Relaxed point defects in BaIr2O6 (R3)

Each is one defect in a periodic cell, named by the atoms that it adds and removes. Nearby atoms may have rearranged, and its site needn't be the most stable one. Unless it was free, the lattice is the bulk crystal's, which may come from another functional.

One O vacancy (Ba6Ir12O35, net moment 1.2 μB), relaxed in r2SCAN:
53
Lattice="0 7.7144 5.4046 6.6809 3.8572 -5.4046 -6.6809 3.8572 -5.4046" pbc="T T T"
Ba -2.433 6.327 -8.171
Ba 2.472 6.306 -8.184
Ba 0.078 10.557 -8.19
O 0.393 12.909 -6.555
O 4.315 4.784 -6.531
O -4.623 5.421 -6.537
Ir -3.342 4.57 -5.397
Ir 4.449 6.367 -5.386
Ir -0.975 12.259 -5.377
O -2.435 6.308 -5.32
O 2.489 6.259 -5.325
O 0.087 10.605 -5.298
O -4.792 7.683 -4.684
O 2.46 11.913 -4.675
O 2.411 3.442 -4.584
O -2.023 3.778 -4.197
O 4.438 7.898 -4.165
O -2.321 11.451 -4.22
O 0.387 5.174 -3.853
O -2.328 8.685 -3.857
O 2.213 9.423 -3.769
Ir 2.309 5.197 -3.693
O 4.295 5.239 -3.746
O -4.227 5.259 -3.75
Ir -3.251 7.009 -3.685
Ir 1.082 10.974 -3.651
O 0.045 12.666 -3.738
Ir -0.98 4.501 -2.703
Ir -2.216 10.207 -2.703
O 0.061 2.842 -2.61
O -1.871 6.209 -2.64
O 2.211 6.784 -2.575
Ir 3.269 8.419 -2.59
O -4.18 10.129 -2.616
O -0.291 10.126 -2.63
O 2.438 4.202 -1.962
O -4.202 7.414 -1.992
O 1.884 11.593 -1.966
O -2.338 3.758 -1.496
O 4.709 7.806 -1.525
O -2.205 11.751 -1.504
O -2.364 9.094 -1.061
Ir 1.076 3.201 -0.977
O 0.044 4.923 -1.049
Ir -4.367 9.075 -0.972
O 2.414 9.123 -0.967
Ir 3.396 10.846 -0.957
Ba -2.463 6.262 -0.164
Ba 0.035 10.55 -0.089
Ba 2.418 6.26 -0.021
O -0.315 2.423 0.077
O 4.829 10.101 0.095
O -4.364 10.66 0.077
